Relaxed structures from a DFT study of these cases:
- Al on Zn's site near the interface of amorphous HfO2 on amorphous InGaZn4O7
- Al on Zn's site with added H near the interface of amorphous HfO2 on amorphous InGaZn4O7

They can include metastable forms and reference structures, such as a clean host or a free molecule. Learned potentials proposed many of the starting structures, and made any amorphous part.

A periodic cell (AlGa11HHf40In11O157Zn43, charge +2), relaxed in r2SCAN:
264
Lattice="11 0 0 0 11 0 0 0 26.5684" pbc="T T T"
O 4.417 8.618 0.104
O 2.964 6.485 0.645
O 10.964 7.115 0.577
In 1.524 2.507 0.857
O 6.832 8.99 0.866
O 9.752 9.504 0.904
Zn 7.355 7.113 1.103
Zn 0.198 10.789 1.066
O 6.203 5.544 1.317
Zn 5.908 1.801 1.428
Zn 2.865 8.39 1.361
O 1.338 4.475 1.483
In 8.028 10.549 1.549
O 1.87 9.962 1.592
O 5.17 10.983 1.555
Zn 4.429 5.983 1.9
O 10.891 1.587 2.036
Zn 3.343 0.05 2.228
Zn 10.184 7.939 2.189
O 7.816 1.457 2.316
Zn 5.614 9.175 2.429
O 2.646 1.863 2.523
O 5.422 3.247 2.612
O 8.918 4.128 2.695
Zn 6.95 4.369 2.693
Ga 9.325 2.364 2.766
O 8.441 7.249 2.796
O 4.338 7.827 2.76
Zn 1.508 5.181 3.224
O 3.48 5.47 3.625
O 7.085 9.963 3.573
Zn 0.998 1.864 3.736
O 0.124 6.455 3.725
In 3.759 3.228 3.759
O 10.286 9.126 3.969
In 9.065 5.694 4.134
O 3.987 10.551 4.108
Zn 5.8 0.202 4.381
Ga 3.781 7.166 4.412
Zn 8.218 8.646 4.391
O 9.975 1.873 4.518
O 1.754 3.551 4.492
O 2.237 8.296 4.507
O 7.104 4.891 4.642
Zn 10.136 10.927 4.697
Ga 0.453 7.915 4.794
O 5.056 2.041 5.043
O 1.245 0.259 5.089
Ga 2.686 9.98 5.186
Zn 6.376 3.358 5.454
O 8.315 7.217 5.697
O 5.053 7.379 5.707
Zn 1.009 4.687 5.937
O 10.023 4.935 5.914
Zn 9.55 3.03 6.106
Zn 6.542 6.129 6.106
O 8.918 10.44 6.134
O 5.982 10.782 6.405
O 2.171 6.142 6.534
Ga 1.196 1.293 6.644
O 0.275 7.99 6.65
Zn 4.681 1.284 6.761
O 7.745 2.406 6.751
Zn 5.421 8.927 6.781
Ga 7.657 0.488 6.948
O 0.458 2.927 6.944
O 5.328 4.521 6.881
O 3.03 9.243 6.927
In 9.471 6.562 7.336
O 2.876 0.976 7.359
Zn 3.678 5.304 7.438
Zn 10.159 9.557 7.356
Al 2.02 7.716 7.535
O 0.222 0.189 7.776
O 7.64 5.518 7.98
In 6.568 3.645 8.407
O 6.233 8.293 8.422
O 5.218 1.998 8.507
Ga 2.585 10.397 8.504
Zn 0.691 3.893 8.684
O 10.751 5.605 8.728
O 7.647 0.233 8.757
O 3.309 6.947 8.753
O 9.388 8.395 8.756
O 2.635 4.122 8.9
O 1.465 8.898 8.913
Zn 3.325 2.324 9.2
Ga 0.216 0.997 9.446
Zn 5.723 0.484 9.602
In 6.742 6.479 9.602
O 4.147 10.215 9.602
Zn 4.541 8.29 9.682
O 2.021 0.762 9.819
O 10.691 2.673 9.818
In 7.685 9.338 9.841
O 5.356 4.923 10.021
H 1.155 7.04 10.039
In 10.891 9.075 10.342
O 7.351 3.124 10.404
In 3.341 5.491 10.426
Ga 10.204 5.822 10.433
O 10.03 10.994 10.389
Zn 8.227 1.348 10.454
O 8.428 6.096 10.881
O 0.622 7.081 10.855
O 6.25 8.039 10.934
O 4.038 2.133 11.044
O 6.893 10.992 11.119
Zn 5.568 3.342 11.37
In 3.315 0.028 11.535
O 3.762 7.302 11.544
O 9.043 8.866 11.506
Zn 8.39 4.243 11.67
Zn 10.724 2.631 11.791
O 10.449 4.579 11.75
O 1.493 9.855 11.867
O 2.393 4.705 12.139
Zn 2.154 8.108 12.21
O 9.046 1.632 12.332
Zn 9.379 10.669 12.298
Zn 2.715 2.695 12.407
Zn 8.277 7.406 12.55
Ga 5.194 7.998 12.598
O 4.714 9.788 12.579
O 1 1.842 12.958
Zn 6.381 10.81 12.983
Zn 0.606 5.423 13.125
O 5.13 3.998 13.169
O 6.539 6.989 13.406
O 3.692 0.95 13.451
O 8.165 4.103 13.566
O 1.426 7.138 13.664
Zn 1.013 10.883 13.71
O 6.536 1.624 13.831
Zn 3.487 4.968 13.79
O 9.567 6.659 13.839
Ga 8.268 2.281 13.946
O 10.197 9.969 13.892
Zn 6.462 5.068 13.993
Zn 10.745 8.113 14.329
O 7.193 9.563 14.258
O 2.903 3.154 14.412
O 10.921 4.268 14.62
O 4.504 8.136 14.597
Zn 4.05 10.257 14.584
Hf 4.784 2.21 14.711
O 2.172 9.682 14.815
Hf 1.077 2.661 15.018
O 9.373 1.533 15.215
Hf 9.258 5.253 15.32
Hf 2.569 7.696 15.405
Hf 8.758 10.274 15.42
O 3.037 5.731 15.481
Hf 6.515 7.829 15.529
O 1.001 0.807 15.585
O 7.25 5.88 15.607
O 4.733 0.654 16.014
O 5.05 3.764 16.037
O 0.642 7.844 16.107
O 8.465 8.314 16.123
O 8.177 3.726 16.196
O 7.533 0.453 16.525
O 10.29 9.931 16.646
O 1.794 3.287 16.812
Hf 1.34 10.255 16.885
O 5.364 6.581 16.99
O 5.851 9.106 16.973
O 9.782 5.983 17.092
O 2.931 8.776 17.122
Hf 8.727 2.059 17.246
Hf 3.34 4.623 17.19
Hf 6.593 4.71 17.376
Hf 10.157 7.96 17.508
Hf 5.836 0.068 17.664
O 1.941 0.686 18.088
O 10.224 3.482 18.071
Hf 4.47 7.919 18.186
O 10.161 0.989 18.291
O 7.237 2.882 18.331
O 2.962 6.256 18.339
Hf 0.886 2.287 18.53
O 4.881 4.283 18.504
O 0.467 9.275 18.634
O 7.673 5.816 18.724
O 8.788 8.657 18.921
O 7.487 0.309 18.991
O 4.723 9.882 18.965
O 5.086 1.499 19.198
O 2.307 3.823 19.187
Hf 9.56 5.105 19.179
O 0.186 6.707 19.213
Hf 9.322 10.607 19.59
O 5.62 7.414 19.827
Hf 4.18 3.247 20.102
Hf 1.793 5.673 20.099
Hf 7.196 2.009 20.322
Hf 7.656 7.681 20.285
O 8.632 3.641 20.396
Hf 1.11 8.85 20.441
O 0.612 2.015 20.525
O 2.711 7.563 20.649
O 2.401 10.366 20.6
Hf 4.366 10.993 20.56
O 10.923 4.663 20.765
O 8.964 1.133 20.851
O 8.956 6.393 20.939
O 10.856 10.371 21.046
O 5.888 3.43 21.113
O 3.341 1.699 21.185
O 3.529 4.972 21.208
O 8.329 9.522 21.281
O 6.162 0.533 21.435
Hf 9.988 2.754 21.591
Hf 4.685 7.376 21.676
Hf 1.583 0.783 21.87
O 4.72 9.444 21.873
O 10.948 7.969 22.053
O 6.711 7.971 22.154
O 1.384 5.917 22.33
Hf 10.188 5.898 22.48
O 7.846 2.542 22.679
O 5.723 5.885 22.652
Hf 6.609 10.026 22.693
O 1.686 3.182 22.926
Hf 9.904 9.873 22.867
O 10.828 1.144 22.978
Hf 6.521 4.075 22.982
O 1.572 9.716 22.991
Hf 2.899 4.622 23.145
O 10.28 3.944 23.235
O 8.258 5.487 23.446
O 3.565 7.33 23.366
Hf 1.529 7.692 23.467
O 4.6 3.478 23.633
O 8.284 10.883 23.561
O 2.415 0.966 23.779
O 8.848 8.263 23.786
Hf 7.113 7.083 24.101
O 5.715 0.612 24.248
Hf 0.494 2.478 24.522
O 10.957 6.722 24.497
O 6.069 8.908 24.49
Hf 7.752 1.512 24.64
O 2.447 5.687 24.842
O 10.767 9.693 24.767
Hf 4.066 1.88 24.867
Zn 9.112 4.16 24.926
O 7.163 3.574 24.978
Hf 1.837 10.434 24.988
O 9.528 2.099 25.145
O 5.606 6.12 25.263
O 2.137 8.422 25.292
Hf 3.918 7.162 25.446
O 2.372 2.936 25.56
Hf 9.859 8.096 25.654
O 3.654 0.029 25.797
O 10.958 4.122 25.765
O 8.202 6.99 25.914
Hf 5.563 10.198 26.041
O 0.835 0.883 26.065
O 7.262 0.431 26.328
Zn 5.906 4.401 26.268
O 5.069 2.626 26.415
Hf 1.093 5.64 26.408

A periodic cell (AlGa11HHf40In11O157Zn43, charge +2), relaxed in r2SCAN:
264
Lattice="11 0 0 0 11 0 0 0 26.5684" pbc="T T T"
O 4.419 8.638 0.123
O 10.973 7.12 0.579
O 2.97 6.5 0.651
O 6.845 8.998 0.847
In 1.496 2.514 0.861
O 9.758 9.506 0.906
Zn 7.36 7.117 1.087
Zn 0.208 10.786 1.065
O 6.204 5.557 1.311
Zn 5.908 1.811 1.411
Zn 2.852 8.398 1.354
O 1.344 4.485 1.498
In 8.033 10.557 1.536
O 1.861 9.959 1.648
O 5.164 10.995 1.564
Zn 4.429 5.99 1.897
O 10.88 1.586 2.044
Zn 3.34 0.057 2.244
Zn 10.197 7.939 2.187
O 7.804 1.452 2.334
Zn 5.611 9.173 2.391
O 2.632 1.869 2.53
O 5.416 3.267 2.59
O 8.912 4.128 2.701
Zn 6.948 4.384 2.682
Ga 9.315 2.364 2.767
O 8.45 7.241 2.789
O 4.34 7.835 2.762
Zn 1.512 5.191 3.238
O 3.487 5.48 3.639
O 7.076 9.947 3.561
Zn 0.994 1.87 3.747
In 3.753 3.239 3.74
O 0.125 6.456 3.746
O 10.279 9.115 3.988
In 9.072 5.692 4.138
O 3.981 10.556 4.13
Zn 5.806 0.217 4.338
Zn 8.209 8.615 4.346
Ga 3.805 7.179 4.41
O 9.965 1.872 4.516
O 1.753 3.556 4.506
O 7.102 4.918 4.637
O 2.24 8.273 4.554
Zn 10.123 10.924 4.67
Ga 0.445 7.91 4.824
O 5.07 2.047 4.999
O 1.217 0.241 5.082
Ga 2.674 9.977 5.19
Zn 6.372 3.375 5.421
O 8.334 7.236 5.716
O 5.08 7.401 5.71
O 10.018 4.919 5.919
Zn 0.994 4.648 5.965
Zn 9.533 3.02 6.102
Zn 6.54 6.118 6.127
O 8.864 10.5 6.099
O 5.994 10.822 6.387
O 2.163 6.106 6.578
Ga 1.138 1.227 6.659
Zn 4.678 1.328 6.717
O 7.72 2.447 6.747
O 0.265 7.983 6.686
Zn 5.658 8.939 6.665
O 5.29 4.498 6.846
O 2.958 9.258 6.95
Ga 7.637 0.554 6.968
O 0.409 2.861 6.956
O 2.869 1.008 7.298
Zn 9.905 9.486 7.312
In 9.454 6.509 7.371
Zn 3.64 5.214 7.453
Al 2.025 7.675 7.522
O 0.212 0.045 7.784
O 7.58 5.523 7.958
H 0.823 9.54 8.318
In 6.525 3.656 8.397
O 6.354 8.306 8.355
O 5.19 1.999 8.477
Ga 2.772 10.481 8.454
Zn 0.609 3.814 8.719
O 10.67 5.508 8.748
O 7.699 0.271 8.77
O 3.284 7.032 8.795
O 9.373 8.354 8.788
O 2.573 4.12 8.885
O 1.398 8.972 8.882
Zn 3.319 2.366 9.236
Ga 0.231 0.855 9.482
Zn 4.636 8.309 9.452
In 6.751 6.43 9.65
O 4.22 10.215 9.581
Zn 5.708 0.6 9.696
O 2.062 0.722 9.782
O 10.653 2.524 9.812
In 7.641 9.349 9.849
O 5.263 4.926 9.962
Zn 8.23 1.387 10.441
O 7.312 3.151 10.386
In 3.207 5.543 10.424
O 10.091 10.833 10.433
Ga 10.276 5.848 10.487
In 10.817 8.88 10.517
O 8.434 6.098 10.896
O 6.044 7.989 10.854
O 4.087 2.058 11.025
O 6.883 -0.001 11.12
O 0.548 7.045 11.064
Zn 5.532 3.401 11.358
O 8.869 8.855 11.547
In 3.299 10.957 11.559
Zn 8.385 4.243 11.67
O 10.398 4.496 11.734
Zn 10.746 2.586 11.793
O 1.538 9.759 11.877
O 3.697 6.933 11.986
O 2.277 4.578 12.058
Zn 2.066 7.95 12.209
O 9.031 1.615 12.297
Zn 9.315 10.653 12.298
Zn 2.739 2.647 12.399
Zn 8.275 7.352 12.604
Ga 5.141 7.938 12.608
O 4.702 9.731 12.557
O 1.017 1.776 12.947
Zn 6.338 10.789 12.984
O 5.106 4.016 13.147
Zn 0.518 5.436 13.098
O 3.702 0.919 13.45
O 6.521 6.989 13.417
O 8.14 4.096 13.572
Zn 3.436 5.075 13.627
Zn 1.005 10.845 13.713
O 6.518 1.617 13.801
O 1.388 7.091 13.779
Ga 8.249 2.275 13.917
O 9.571 6.63 13.87
O 10.187 9.942 13.862
Zn 6.436 5.054 14.023
O 7.168 9.568 14.264
O 2.923 3.179 14.379
Zn 10.74 8.101 14.373
O 10.901 4.235 14.625
Zn 4.048 10.249 14.622
Hf 4.782 2.224 14.695
O 4.507 8.19 14.675
O 2.16 9.682 14.851
Hf 1.109 2.667 14.99
O 9.331 1.506 15.186
Hf 9.264 5.236 15.361
O 3.097 5.733 15.425
Hf 2.571 7.69 15.441
Hf 8.737 10.298 15.387
Hf 6.498 7.831 15.541
O 0.989 0.824 15.587
O 7.258 5.881 15.619
O 4.731 0.674 16.018
O 5.092 3.765 16.019
O 8.462 8.322 16.113
O 8.182 3.722 16.215
O 0.647 7.889 16.171
O 7.513 0.457 16.515
O 10.263 9.96 16.609
O 1.813 3.299 16.793
Hf 1.318 10.269 16.884
O 5.364 6.579 17.004
O 5.858 9.105 16.996
Hf 3.366 4.625 17.128
O 9.804 6.005 17.129
Hf 8.713 2.042 17.247
O 2.91 8.792 17.174
Hf 6.595 4.709 17.387
Hf 10.107 8.009 17.491
Hf 5.834 0.072 17.665
O 1.946 0.7 18.081
O 10.229 3.497 18.074
Hf 4.463 7.924 18.2
O 10.166 1.008 18.279
O 7.241 2.885 18.343
O 2.954 6.238 18.287
Hf 0.898 2.303 18.517
O 4.875 4.269 18.488
O 7.674 5.813 18.738
O 0.344 9.38 18.652
O 8.743 8.675 18.914
O 7.513 0.327 18.975
O 4.739 9.878 18.974
O 5.085 1.492 19.2
O 2.31 3.811 19.193
Hf 9.555 5.101 19.191
O 0.26 6.83 19.3
Hf 9.359 10.606 19.574
O 5.631 7.412 19.83
Hf 4.178 3.233 20.087
Hf 1.832 5.679 20.074
Hf 7.204 1.997 20.323
Hf 7.656 7.687 20.291
O 8.64 3.644 20.399
Hf 1.074 8.783 20.39
O 0.624 2.003 20.519
O 2.757 7.572 20.587
O 2.392 10.32 20.566
Hf 4.351 10.977 20.557
O 10.942 4.672 20.745
O 8.982 1.128 20.846
O 8.978 6.405 20.93
O 5.888 3.423 21.106
O 10.874 10.35 21.058
O 3.327 1.678 21.181
O 3.558 4.997 21.182
O 8.342 9.523 21.287
O 6.163 0.521 21.423
Hf 10.008 2.744 21.58
Hf 4.685 7.385 21.666
Hf 1.579 0.728 21.84
O 4.71 9.446 21.887
O 10.946 7.988 22.074
O 6.71 7.98 22.158
O 1.402 5.957 22.312
Hf 10.216 5.896 22.459
O 7.847 2.533 22.671
O 5.721 5.889 22.656
Hf 6.598 10.036 22.701
Hf 9.884 9.876 22.855
O 10.839 1.155 22.96
O 1.726 3.267 22.966
Hf 6.535 4.078 22.964
O 1.63 9.727 23
Hf 2.951 4.69 23.136
O 10.296 3.945 23.219
O 8.269 5.494 23.425
O 3.556 7.311 23.358
Hf 1.524 7.716 23.479
O 4.62 3.491 23.633
O 8.277 10.886 23.569
O 2.374 1.009 23.778
O 8.834 8.275 23.798
Hf 7.116 7.079 24.093
O 5.717 0.606 24.239
Hf 0.532 2.487 24.497
O 10.962 6.72 24.502
O 6.044 8.899 24.496
Hf 7.762 1.529 24.635
O 10.784 9.675 24.745
Hf 4.057 1.901 24.855
Zn 9.134 4.163 24.91
O 2.464 5.698 24.861
O 7.18 3.591 24.966
Hf 1.841 10.449 24.98
O 9.544 2.104 25.121
O 5.606 6.131 25.267
O 2.151 8.437 25.303
Hf 3.927 7.186 25.447
O 2.387 2.928 25.595
Hf 9.861 8.092 25.647
O 3.656 0.04 25.78
O 10.979 4.117 25.767
O 8.211 6.975 25.909
Hf 5.563 10.212 26.028
O 0.832 0.878 26.072
O 7.255 0.454 26.332
Zn 5.912 4.41 26.252
O 5.088 2.63 26.394
Hf 1.103 5.642 26.41

A periodic cell (AlGa11HHf40In11O157Zn43, charge +2), relaxed in r2SCAN:
264
Lattice="11 0 0 0 11 0 0 0 26.5684" pbc="T T T"
O 4.421 8.642 0.104
O 2.967 6.506 0.645
O 10.968 7.132 0.58
O 6.841 9.011 0.848
In 1.496 2.528 0.86
O 9.751 9.523 0.897
Zn 7.349 7.128 1.09
Zn 0.2 10.801 1.067
O 6.203 5.556 1.317
Zn 2.853 8.414 1.333
Zn 5.902 1.823 1.413
O 5.16 0.008 1.546
O 1.336 4.498 1.492
In 8.03 10.576 1.534
O 1.865 9.978 1.621
Zn 4.425 5.995 1.888
O 10.879 1.599 2.051
Zn 3.338 0.079 2.227
Zn 10.181 7.96 2.179
O 7.806 1.477 2.325
Zn 5.61 9.204 2.395
O 2.629 1.891 2.534
O 5.41 3.26 2.612
O 8.916 4.142 2.706
Zn 6.945 4.374 2.684
O 4.346 7.851 2.737
Ga 9.316 2.377 2.78
O 8.442 7.262 2.785
Zn 1.502 5.202 3.231
O 3.476 5.5 3.636
O 7.076 9.988 3.555
Zn 0.991 1.891 3.745
In 3.747 3.255 3.761
O 0.113 6.456 3.755
O 10.28 9.141 3.967
In 9.051 5.711 4.134
O 3.988 10.561 4.101
Zn 5.798 0.239 4.354
Ga 3.797 7.212 4.378
Zn 8.209 8.666 4.352
O 9.968 1.898 4.538
O 1.742 3.585 4.518
O 2.232 8.295 4.533
O 7.097 4.885 4.639
Zn 10.132 10.942 4.714
Ga 0.439 7.931 4.802
O 5.036 2.056 5.041
O 1.241 0.282 5.09
Ga 2.683 9.999 5.177
Zn 6.369 3.354 5.451
O 8.234 7.239 5.663
O 5.033 7.404 5.71
Zn 0.984 4.708 5.969
O 9.99 4.991 5.967
Zn 9.532 3.066 6.118
Zn 6.493 6.121 6.076
O 8.92 10.442 6.146
O 6.008 10.817 6.382
Ga 1.175 1.318 6.645
O 2.091 6.138 6.716
O 0.251 7.995 6.654
Zn 5.558 8.95 6.702
Zn 4.669 1.28 6.755
O 7.737 2.43 6.751
O 5.315 4.552 6.879
O 3.038 9.29 6.912
Ga 7.676 0.513 6.958
O 0.435 2.955 6.96
In 9.369 6.634 7.316
O 2.856 1.03 7.368
Zn 10.178 9.57 7.381
Zn 3.675 5.315 7.489
Al 2.064 7.794 7.554
O 0.191 0.221 7.761
O 7.646 5.514 8.012
In 6.55 3.652 8.408
O 6.353 8.312 8.359
O 5.21 2.009 8.488
Ga 2.589 10.444 8.495
H 0.54 6.085 8.737
O 9.403 8.336 8.732
O 7.674 0.258 8.765
Zn 0.692 3.707 8.778
O 10.733 5.549 8.808
O 3.383 7.015 8.787
O 2.583 4.136 8.932
O 1.466 8.958 8.866
Zn 3.332 2.342 9.225
Ga 0.191 0.902 9.482
Zn 4.639 8.369 9.489
Zn 5.713 0.537 9.642
In 6.723 6.446 9.641
O 4.156 10.251 9.567
O 2.006 0.771 9.835
O 10.59 2.568 9.838
In 7.702 9.335 9.826
O 5.29 4.913 9.987
O 7.32 3.127 10.399
In 10.955 8.934 10.369
O 10.054 10.835 10.384
Zn 8.207 1.355 10.459
In 3.257 5.551 10.454
Ga 10.228 5.923 10.648
O 8.404 6.077 10.911
O 6.068 8.004 10.868
O 4.071 2.072 11.034
O 0.613 7.048 10.954
O 6.883 10.961 11.106
Zn 5.535 3.367 11.361
O 8.962 8.804 11.491
In 3.303 10.97 11.546
Zn 8.368 4.215 11.677
Zn 10.718 2.578 11.824
O 10.405 4.503 11.774
O 1.535 9.773 11.877
O 3.699 6.96 11.983
O 2.296 4.588 12.087
Zn 2.058 7.962 12.201
O 9.035 1.571 12.31
Zn 9.364 10.595 12.269
Zn 2.73 2.644 12.403
Zn 8.258 7.408 12.621
Ga 5.146 7.947 12.615
O 4.698 9.738 12.565
O 1.008 1.784 12.96
Zn 6.353 10.775 12.972
Zn 0.605 5.376 13.136
O 5.12 4.001 13.153
O 6.52 6.983 13.419
O 3.693 0.921 13.453
O 8.15 4.069 13.578
Zn 3.469 5.05 13.657
Zn 1.008 10.84 13.71
O 6.519 1.598 13.8
O 1.382 7.085 13.759
Ga 8.252 2.245 13.923
O 9.549 6.63 13.867
O 10.192 9.931 13.87
Zn 6.451 5.047 14.016
O 7.194 9.546 14.24
O 2.924 3.171 14.39
Zn 10.737 8.083 14.363
O 10.915 4.23 14.637
Zn 4.046 10.245 14.609
Hf 4.784 2.213 14.697
O 4.513 8.185 14.675
O 2.161 9.672 14.842
Hf 1.113 2.652 15.005
O 9.344 1.5 15.198
Hf 9.263 5.227 15.348
O 3.092 5.73 15.432
Hf 2.571 7.688 15.431
Hf 8.745 10.284 15.391
Hf 6.501 7.821 15.544
O 0.996 0.808 15.59
O 7.257 5.87 15.617
O 4.73 0.664 16.019
O 5.089 3.757 16.025
O 8.46 8.316 16.121
O 8.184 3.715 16.218
O 0.648 7.875 16.162
O 7.512 0.45 16.507
O 10.268 9.948 16.619
O 1.818 3.288 16.803
Hf 1.322 10.257 16.887
O 5.368 6.575 17.003
O 5.861 9.102 16.995
Hf 3.367 4.62 17.136
O 9.799 5.993 17.114
O 2.914 8.783 17.165
Hf 8.713 2.034 17.252
Hf 6.6 4.705 17.387
Hf 10.116 7.991 17.495
Hf 5.835 0.068 17.662
O 1.945 0.688 18.086
O 10.232 3.487 18.078
Hf 4.465 7.921 18.196
O 10.17 0.998 18.28
O 7.242 2.887 18.346
O 2.957 6.237 18.293
Hf 0.899 2.294 18.521
O 4.879 4.271 18.492
O 7.68 5.819 18.737
O 0.365 9.354 18.652
O 8.752 8.671 18.915
O 7.518 0.334 18.967
O 4.737 9.877 18.972
O 5.085 1.494 19.199
O 2.312 3.811 19.195
Hf 9.564 5.102 19.185
O 0.236 6.792 19.272
Hf 9.355 10.605 19.576
O 5.628 7.408 19.827
Hf 4.179 3.235 20.089
Hf 1.826 5.677 20.072
Hf 7.206 2.003 20.324
Hf 7.656 7.678 20.282
O 8.641 3.647 20.401
Hf 1.085 8.8 20.402
O 0.625 2.005 20.522
O 2.749 7.571 20.59
O 2.395 10.329 20.576
Hf 4.357 10.981 20.556
O 8.982 1.13 20.846
O 10.942 4.668 20.751
O 8.977 6.402 20.933
O 5.888 3.427 21.107
O 10.874 10.358 21.056
O 3.332 1.682 21.185
O 3.552 4.995 21.186
O 8.341 9.525 21.284
O 6.168 0.522 21.42
Hf 10.008 2.748 21.58
Hf 4.685 7.384 21.666
Hf 1.582 0.741 21.849
O 4.717 9.445 21.88
O 10.948 7.99 22.07
O 6.714 7.974 22.15
O 1.398 5.956 22.315
Hf 10.213 5.897 22.461
O 7.844 2.538 22.67
O 5.718 5.892 22.659
Hf 6.609 10.029 22.689
Hf 9.889 9.882 22.855
O 10.837 1.155 22.964
O 1.715 3.254 22.953
Hf 6.53 4.081 22.966
O 1.622 9.73 23.003
Hf 2.938 4.68 23.135
O 10.293 3.948 23.222
O 8.267 5.497 23.43
O 3.556 7.327 23.358
Hf 1.523 7.716 23.479
O 4.613 3.494 23.632
O 8.278 10.889 23.565
O 2.376 1.009 23.784
O 8.837 8.278 23.794
Hf 7.117 7.084 24.093
O 5.714 0.62 24.242
Hf 0.524 2.491 24.501
O 10.959 6.726 24.505
O 6.057 8.909 24.487
Hf 7.76 1.531 24.63
O 10.778 9.687 24.748
Hf 4.057 1.905 24.858
Zn 9.129 4.166 24.912
O 2.457 5.704 24.852
O 7.173 3.592 24.966
Hf 1.837 10.453 24.987
O 9.54 2.11 25.123
O 5.608 6.136 25.268
O 2.143 8.439 25.305
Hf 3.925 7.185 25.44
O 2.381 2.94 25.587
Hf 9.857 8.103 25.647
O 3.654 0.045 25.781
O 10.973 4.125 25.767
O 8.206 6.987 25.911
Hf 5.565 10.219 26.021
O 0.83 0.891 26.074
O 7.256 0.461 26.326
Zn 5.912 4.416 26.252
O 5.077 2.645 26.402
Hf 1.095 5.655 26.404
